Relaxed structures: GaAs0.25Sb0.75/Al0.3125Ga0.6875As0.5Sb0.5 on InP(001)

Each layer is strained to the substrate's lattice, and an alloy is one quasirandom cell.

A superlattice of the two layers (Al9As18Ga39Sb30), relaxed in r2SCAN:
96
Lattice="8.3226 0 0 0 8.3226 0 0 0 35.9464" pbc="T T T"
Ga 0.006 4.086 0.728
Ga 4.154 4.136 0.723
Ga 4.099 0.033 0.778
Ga 0.07 0.071 0.789
As 2.074 0.041 2.243
Sb 6.254 0.027 2.294
Sb 2.072 4.145 2.287
Sb 6.252 4.133 2.285
Ga 2.074 6.359 3.7
Ga 2.019 1.992 3.789
Ga 6.246 6.24 3.808
Ga 6.331 2.081 3.892
As 0.033 2.061 5.291
Sb 4.151 2.061 5.324
Sb 0.025 6.258 5.333
Sb 4.136 6.262 5.331
Ga 0.003 0.117 6.801
Ga 0.022 4.041 6.782
Ga 4.163 0.017 6.905
Ga 4.145 4.143 6.875
Sb 2.059 0.057 8.416
Sb 6.267 0.057 8.415
Sb 2.061 4.102 8.419
Sb 6.264 4.111 8.414
Ga 2.067 6.242 9.88
Ga 6.26 6.261 9.909
Ga 2.079 2.077 10.078
Ga 6.24 2.066 10.094
As 0.016 2.058 11.465
As 4.141 2.056 11.466
Sb 0.02 6.265 11.459
Sb 4.144 6.261 11.462
Ga 4.157 4.044 12.896
Ga -0.001 4.066 12.864
Ga 0.09 0.097 12.971
Ga 4.058 0.115 12.997
Sb 2.06 4.123 14.439
Sb 6.258 4.102 14.443
As 2.054 0.07 14.482
Sb 6.254 0.06 14.455
Ga 6.233 6.241 15.924
Ga 2.077 6.328 15.869
Ga 1.979 2.03 16.019
Ga 6.351 2.082 16.09
As 0.011 2.094 17.539
Sb 4.155 2.081 17.497
Sb 0 6.244 17.469
Sb 4.15 6.246 17.486
Ga 4.162 0.014 19.042
Al 8.318 0.095 18.965
Ga 8.268 4.097 19.016
Ga 4.217 4.148 19.071
As 6.246 4.125 20.488
Sb 2.074 0.031 20.583
Sb 6.249 0.021 20.574
Sb 2.077 4.135 20.577
Al 6.173 6.104 21.964
Al 6.236 2.204 22.062
Ga 2.153 6.242 22.102
Al 2.08 2.086 22.217
As 4.202 2.117 23.49
As 8.276 2.128 23.506
As 4.206 6.202 23.465
Sb 8.291 6.213 23.544
Ga 4.261 8.32 24.815
Ga 8.209 0.118 24.932
Ga 4.171 4.158 24.91
Al 8.318 4.045 25.041
As 6.199 0.035 26.334
As 2.122 4.111 26.33
As 6.204 4.129 26.332
Sb 2.109 0.022 26.35
Ga 6.227 6.236 27.646
Ga 6.14 2.091 27.754
Ga 2.087 6.106 27.753
Ga 2.197 2.19 27.861
As 4.207 2.129 29.274
Sb 8.293 2.122 29.283
Sb 4.196 6.208 29.278
Sb 8.279 6.186 29.264
Ga 4.163 0.118 30.669
Ga 4.279 4.056 30.811
Al 8.321 8.308 30.793
Ga 8.184 4.16 30.926
Sb 2.132 0.035 32.306
Sb 6.189 0.021 32.307
Sb 2.111 4.128 32.303
As 6.188 4.117 32.396
Ga 2.235 6.236 33.818
Al 6.096 6.163 33.787
Al 2.082 2.086 33.946
Al 6.229 2.136 33.89
Sb 0.014 6.25 35.208
As 4.159 2.079 35.285
As 8.316 2.071 35.272
As 4.166 6.244 35.329
